Relaxed surfaces of CrVCo2Si2 (P21/m)

Miller indices refer to the conventional cell with roughly a = 5.8 Å, b = 3.6 Å, c = 6.7 Å, beta = 90.4°. A slab's termination, or an adsorbate's site, needn't be the most stable one. Unless it was free, the lattice is the bulk crystal's, which may come from another functional.

A (112) slab (40 Co, 20 Cr, 40 Si and 20 V atoms), relaxed in PBEsol:
120
Lattice="6.7923 0 0 0.5561 18.1146 0 0 0 24.7794" pbc="T T F"
Si 2.618 0.27 7.269
Si 2.124 7.098 7.331
Si 6.292 9.327 7.269
Si 5.798 16.155 7.331
Co 3.943 2.082 7.505
Co 0.825 11.139 7.505
Cr 4.05 8.64 7.786
Cr 0.932 17.697 7.786
Co 1.313 5.115 7.91
Co 4.987 14.172 7.91
V 5.732 4.115 8.034
Co 4.077 6.141 7.957
V 2.614 13.172 8.034
Co 0.958 15.198 7.957
Si 3.268 4.069 8.126
Si 6.942 13.127 8.126
Si 6.008 1.628 8.223
V 6.438 6.985 8.224
Si 2.89 10.685 8.223
V 3.32 16.042 8.224
Cr 1.515 2.296 8.263
Cr 5.189 11.354 8.263
Co 1.455 8.917 8.41
Co 5.129 17.974 8.41
Co 2.22 0.095 9.53
Co 5.894 9.152 9.53
Si 4.509 7.406 9.739
Si 1.391 16.463 9.739
V 4.015 2.153 9.766
Si 0.24 5.136 9.8
Cr 2.173 6.708 9.822
V 0.897 11.211 9.766
Si 3.914 14.193 9.8
Cr 5.847 15.765 9.822
Co 6.512 2.966 10.072
Co 2.125 4.016 10.118
Co 3.394 12.023 10.072
Co 5.799 13.073 10.118
V 4.581 4.886 10.238
V 1.463 13.943 10.238
Cr 6.451 0.376 10.406
Cr 3.333 9.434 10.406
Si 1.003 8.728 10.601
Si 4.677 17.785 10.601
Si 1.62 1.915 10.679
Si 5.295 10.972 10.679
Co 6.418 6.975 10.806
Co 3.3 16.032 10.806
Si 2.633 5.361 11.828
Co 4.008 7.104 11.82
Si 6.307 14.418 11.828
Co 0.89 16.161 11.82
Si 5.157 3.06 11.855
Si 2.039 12.117 11.855
Cr 0.282 4.618 12.144
Cr 3.956 13.675 12.144
V 2.103 0.008 12.18
V 5.777 9.065 12.18
Co 4.649 0.962 12.34
Co 1.531 10.019 12.34
Co 0.236 1.988 12.439
Co 3.91 11.045 12.439
V 2.782 2.942 12.599
Cr 1.485 7.39 12.635
V 6.457 12 12.599
Cr 5.159 16.447 12.635
Si 3.402 8.948 12.925
Si 7.077 18.005 12.925
Co 4.551 4.903 12.96
Si 5.927 6.646 12.951
Co 1.433 13.96 12.96
Si 2.809 15.703 12.951
Co 2.141 5.033 13.973
Co 5.816 14.09 13.973
Si 3.264 1.035 14.1
Si 6.939 10.092 14.1
Si 0.764 3.28 14.178
Si 4.438 12.337 14.178
Cr 5.227 2.574 14.373
Cr 2.108 11.631 14.373
V 3.978 7.122 14.541
V 0.86 16.179 14.541
Co 6.434 7.992 14.661
Co 2.047 9.041 14.707
Co 3.316 17.049 14.661
Co 5.721 18.099 14.707
V 0.87 0.797 15.014
Si 4.05 4.602 15.04
Cr 6.387 5.299 14.957
Si 1.527 6.871 14.979
V 4.544 9.854 15.014
Si 0.932 13.659 15.04
Cr 3.269 14.357 14.957
Si 5.201 15.929 14.979
Co 2.665 2.855 15.25
Co 6.339 11.913 15.25
Co 0.312 3.091 16.37
Co 3.986 12.148 16.37
Cr 3.37 0.654 16.516
Cr 7.045 9.711 16.516
Si 5.67 1.322 16.557
V 2.121 5.023 16.555
Si 2.551 10.379 16.557
V 5.795 14.08 16.555
V 2.827 7.892 16.746
Si 5.291 7.938 16.653
V 6.501 16.949 16.746
Si 2.173 16.995 16.653
Co 4.483 5.866 16.822
Co 1.365 14.924 16.822
Co 0.454 6.893 16.87
Co 4.128 15.95 16.87
Cr 4.509 3.367 16.994
Cr 1.391 12.425 16.994
Co 0.942 0.868 17.274
Co 4.616 9.925 17.274
Si 6.435 4.909 17.448
Si 3.317 13.967 17.448
Si 2.267 2.68 17.51
Si 5.942 11.737 17.51

A (10-1) slab (24 Co, 12 Cr, 24 Si and 12 V atoms), relaxed in PBEsol:
72
Lattice="3.5549 0 0 0 17.6462 0 0 0 26.4995" pbc="T T F"
Si 0.889 6.586 7.196
Si 0.889 15.409 7.196
Cr 2.666 4.822 7.536
Cr 2.666 13.645 7.536
V 0.889 0.33 7.76
V 0.889 9.153 7.76
Co 2.666 1.977 8.036
Co 2.666 10.8 8.036
Si 0.889 3.277 8.166
Si 0.889 12.1 8.166
Co 2.666 7.164 8.42
Co 2.666 15.988 8.42
Co 0.889 5.42 9.186
Co 0.889 14.244 9.186
Si 2.666 0.299 9.49
Si 2.666 9.123 9.49
Co 0.889 1.604 9.799
Co 0.889 10.427 9.799
V 2.666 3.578 10.11
V 2.666 12.401 10.11
Si 2.666 6.054 10.386
Cr 0.889 7.783 10.395
Si 2.666 14.877 10.386
Cr 0.889 16.606 10.395
Si 0.889 2.787 11.683
Si 0.889 11.61 11.683
Cr 2.666 1.024 11.773
Cr 2.666 9.847 11.773
V 0.889 5.237 11.932
V 0.889 14.06 11.932
Co 2.666 7.18 12.34
Co 2.666 16.004 12.34
Si 0.889 8.454 12.744
Si 0.889 17.278 12.744
Co 2.666 3.382 12.872
Co 2.666 12.205 12.872
Co 0.889 1.68 13.628
Co 0.889 10.504 13.628
Si 2.666 5.431 13.755
Si 2.666 14.254 13.755
Co 0.889 6.705 14.159
Co 0.889 15.528 14.159
V 2.666 8.648 14.568
V 2.666 17.472 14.568
Cr 0.889 4.039 14.727
Cr 0.889 12.862 14.727
Si 2.666 2.275 14.816
Si 2.666 11.098 14.816
Cr 2.666 6.102 16.104
Si 0.889 7.832 16.113
Cr 2.666 14.925 16.104
Si 0.889 16.655 16.113
V 0.889 1.484 16.39
V 0.889 10.307 16.39
Co 2.666 3.459 16.701
Co 2.666 12.282 16.701
Si 0.889 4.763 17.01
Si 0.889 13.586 17.01
Co 2.666 8.465 17.314
Co 2.666 17.288 17.314
Co 0.889 6.721 18.079
Co 0.889 15.544 18.079
Si 2.666 1.786 18.334
Si 2.666 10.609 18.334
Co 0.889 3.085 18.464
Co 0.889 11.908 18.464
V 2.666 4.733 18.739
V 2.666 13.556 18.739
Cr 0.889 0.24 18.963
Cr 0.889 9.063 18.963
Si 2.666 7.3 19.303
Si 2.666 16.123 19.303

A (101) slab (24 Co, 12 Cr, 24 Si and 12 V atoms), relaxed in PBEsol:
72
Lattice="3.5549 0 0 0 17.7898 0 0 0 26.4424" pbc="T T F"
Si 0.889 6.754 7.145
Si 0.889 15.649 7.145
V 2.666 8.466 7.61
V 2.666 17.361 7.61
Cr 0.889 4.346 7.725
Cr 0.889 13.241 7.725
Co 2.666 2.338 7.971
Co 2.666 11.233 7.971
Si 0.889 1.124 8.256
Si 0.889 10.019 8.256
Co 2.666 6.197 8.441
Co 2.666 15.092 8.441
Co 0.889 7.887 9.198
Co 0.889 16.782 9.198
Si 2.666 4.092 9.333
Si 2.666 12.986 9.333
Co 0.889 2.788 9.79
Co 0.889 11.683 9.79
Cr 2.666 0.845 10.109
Cr 2.666 9.74 10.109
V 0.889 5.473 10.376
Si 2.666 7.299 10.426
V 0.889 14.368 10.376
Si 2.666 16.193 10.426
Si 0.889 1.602 11.649
Si 0.889 10.497 11.649
V 2.666 3.437 11.723
V 2.666 12.332 11.723
Cr 0.889 8.081 11.93
Cr 0.889 16.976 11.93
Co 2.666 6.103 12.312
Co 2.666 14.998 12.312
Co 2.666 1.048 12.843
Si 0.889 4.829 12.774
Co 2.666 9.943 12.843
Si 0.889 13.724 12.774
Co 0.889 2.754 13.599
Co 0.889 11.649 13.599
Si 2.666 7.867 13.669
Si 2.666 16.762 13.669
Co 0.889 6.594 14.13
Co 0.889 15.489 14.13
Cr 2.666 4.615 14.513
Cr 2.666 13.51 14.513
V 0.889 0.365 14.719
V 0.889 9.26 14.719
Si 2.666 2.2 14.793
Si 2.666 11.095 14.793
Si 0.889 5.398 16.016
Si 0.889 14.293 16.016
V 2.666 7.224 16.066
V 2.666 16.119 16.066
Cr 0.889 2.957 16.333
Cr 0.889 11.852 16.333
Co 2.666 1.014 16.652
Co 2.666 9.909 16.652
Si 0.889 8.605 17.109
Si 0.889 17.5 17.109
Co 2.666 4.809 17.244
Co 2.666 13.704 17.244
Co 0.889 6.5 18.001
Co 0.889 15.395 18.001
Si 2.666 2.677 18.186
Si 2.666 11.572 18.186
Co 0.889 1.464 18.472
Co 0.889 10.358 18.472
Cr 2.666 8.351 18.718
Cr 2.666 17.246 18.718
V 0.889 4.231 18.832
V 0.889 13.126 18.832
Si 2.666 5.942 19.298
Si 2.666 14.837 19.298

A (11-2) slab (40 Co, 20 Cr, 40 Si and 20 V atoms), relaxed in PBEsol:
120
Lattice="6.7923 0 0 -0.7434 18.0374 0 0 0 24.817" pbc="T T F"
Si 4.938 3.346 7.223
Si 1.17 12.365 7.223
Si 0.712 5.479 7.319
Si 3.736 14.498 7.319
Co 6.204 1.487 7.47
Co 2.437 10.505 7.47
V 2.63 3.926 7.89
Co 0.087 7.494 7.913
V 5.654 12.945 7.89
Co 3.111 16.513 7.913
Co 2.697 6.389 7.955
Cr 4.461 8.34 7.98
Co 5.722 15.408 7.955
Cr 0.694 17.359 7.98
Si 1.538 1.757 8.23
Cr 5.16 5.578 8.223
Si 2.032 8.495 8.19
Si 4.562 10.776 8.23
Cr 1.392 14.597 8.223
Si 5.056 17.514 8.19
V 3.948 1.24 8.324
V 0.18 10.259 8.324
Co 0.162 3.606 8.371
Co 3.186 12.625 8.371
Co 4.632 3.395 9.513
Co 0.864 12.414 9.513
Si 3.305 5.207 9.757
V 0.921 5.864 9.838
Si 5.731 7.416 9.761
Si -0.463 14.226 9.757
V 3.946 14.882 9.838
Si 1.964 16.434 9.761
Cr 6.473 1.355 9.884
Cr 2.705 10.374 9.884
Co 2.202 0.545 10.115
Co 0.83 8.542 10.138
Co 5.226 9.564 10.115
Co 3.854 17.561 10.138
Cr 3.305 7.661 10.236
Cr -0.463 16.68 10.236
V 2.101 3.124 10.353
V 5.125 12.143 10.353
Si 6.527 3.787 10.59
Si 2.76 12.806 10.59
Si 4.126 1.601 10.764
Co 5.196 5.569 10.813
Si 0.358 10.62 10.764
Co 1.428 14.587 10.813
Co 2.77 5.435 11.843
Co 5.794 14.453 11.843
Si 0.828 0.449 11.869
Si 1.428 7.219 11.852
Si 3.853 9.467 11.869
Si 4.452 16.238 11.852
Cr 4.583 3.497 12.213
V 5.824 7.922 12.186
Cr 0.815 12.516 12.213
V 2.056 16.94 12.186
Co 0.344 2.541 12.349
Co 3.369 11.56 12.349
Co 2.727 1.509 12.468
Co 5.751 10.528 12.468
Cr 5.281 0.553 12.604
V 0.272 5.147 12.631
Cr 1.513 9.571 12.604
V 3.296 14.166 12.631
Si 2.243 3.602 12.948
Si 5.267 12.62 12.948
Si 4.668 5.85 12.965
Co 3.326 7.634 12.974
Si 0.9 14.868 12.965
Co -0.442 16.653 12.974
Co 0.9 7.5 14.004
Co 3.924 16.519 14.004
Si 5.737 2.449 14.053
Si 1.97 11.468 14.053
Si 3.336 0.263 14.227
Si 6.361 9.282 14.227
V 0.971 0.926 14.464
V 3.995 9.945 14.464
Cr 2.79 5.408 14.581
Cr 5.815 14.427 14.581
Co 0.869 3.505 14.702
Co 5.266 4.527 14.679
Co 3.894 12.524 14.702
Co 1.498 13.546 14.679
Cr 3.391 2.695 14.933
Cr -0.377 11.714 14.933
V 5.174 7.205 14.979
V 1.406 16.224 14.979
Si 0.364 5.653 15.056
Si 2.791 7.862 15.06
Si 3.389 14.672 15.056
Si 5.815 16.88 15.06
Co 5.232 0.655 15.304
Co 1.464 9.674 15.304
Co 2.909 0.444 16.446
Co 5.934 9.463 16.446
V 5.916 2.81 16.493
V 2.148 11.829 16.493
Si 1.534 2.293 16.587
Si 4.064 4.574 16.627
Cr 0.936 7.491 16.594
Si 4.558 11.312 16.587
Si 0.296 13.593 16.627
Cr 3.96 16.51 16.594
Cr 1.634 4.729 16.837
Cr 4.659 13.747 16.837
V 0.441 0.124 16.927
Co 6.009 5.575 16.904
Co 3.398 6.68 16.862
V 3.466 9.143 16.927
Co 2.241 14.594 16.904
Co -0.369 15.698 16.862
Co 3.659 2.563 17.347
Co -0.109 11.582 17.347
Si 5.384 7.59 17.498
Si 1.616 16.609 17.498
Si 4.926 0.704 17.594
Si 1.158 9.723 17.594

A (20-1) slab (16 Co, 8 Cr, 16 Si and 8 V atoms, net moment 2.2 μB), relaxed in PBEsol:
48
Lattice="3.5549 0 0 0 14.566 0 0 0 24.449" pbc="T T F"
Si 0.889 10.568 7.189
Co 2.666 9.298 7.521
V 0.889 7.701 7.689
Co 0.889 12.797 7.708
Si 0.889 5.077 7.888
Cr 0.889 1.093 8.018
Si 2.666 14.035 8.235
Cr 2.666 3.492 8.682
Co 2.666 6.009 8.872
V 2.666 11.497 8.851
Co 0.889 9.515 9.277
Si 2.666 8.179 9.385
Co 2.666 1.081 9.89
Si 0.889 2.455 9.994
V 0.889 13.681 10.084
Co 0.889 4.677 10.15
Cr 0.889 7.223 10.645
Si 0.889 11.249 10.656
Si 2.666 5.594 11.111
Cr 2.666 9.594 11.309
V 2.666 3.173 11.625
Co 2.666 12.173 11.58
Co 0.889 1.158 11.806
Si 2.666 14.394 11.776
Co 2.666 7.253 12.643
Si 0.889 8.583 12.673
V 0.889 5.238 12.824
Co 0.889 10.804 12.869
Cr 0.889 13.383 13.14
Si 0.889 2.817 13.338
Cr 2.666 1.188 13.804
Si 2.666 11.728 13.793
Co 2.666 3.734 14.299
V 2.666 9.296 14.365
Si 2.666 5.956 14.455
Co 0.889 7.33 14.559
Si 0.889 0.232 15.064
Co 2.666 13.462 15.172
Co 0.889 2.402 15.577
V 0.889 11.48 15.598
Cr 0.889 4.919 15.767
Si 0.889 8.942 16.214
Cr 2.666 7.318 16.43
Si 2.666 3.334 16.561
Co 2.666 10.18 16.741
V 2.666 0.71 16.76
Co 0.889 13.679 16.928
Si 2.666 12.409 17.26
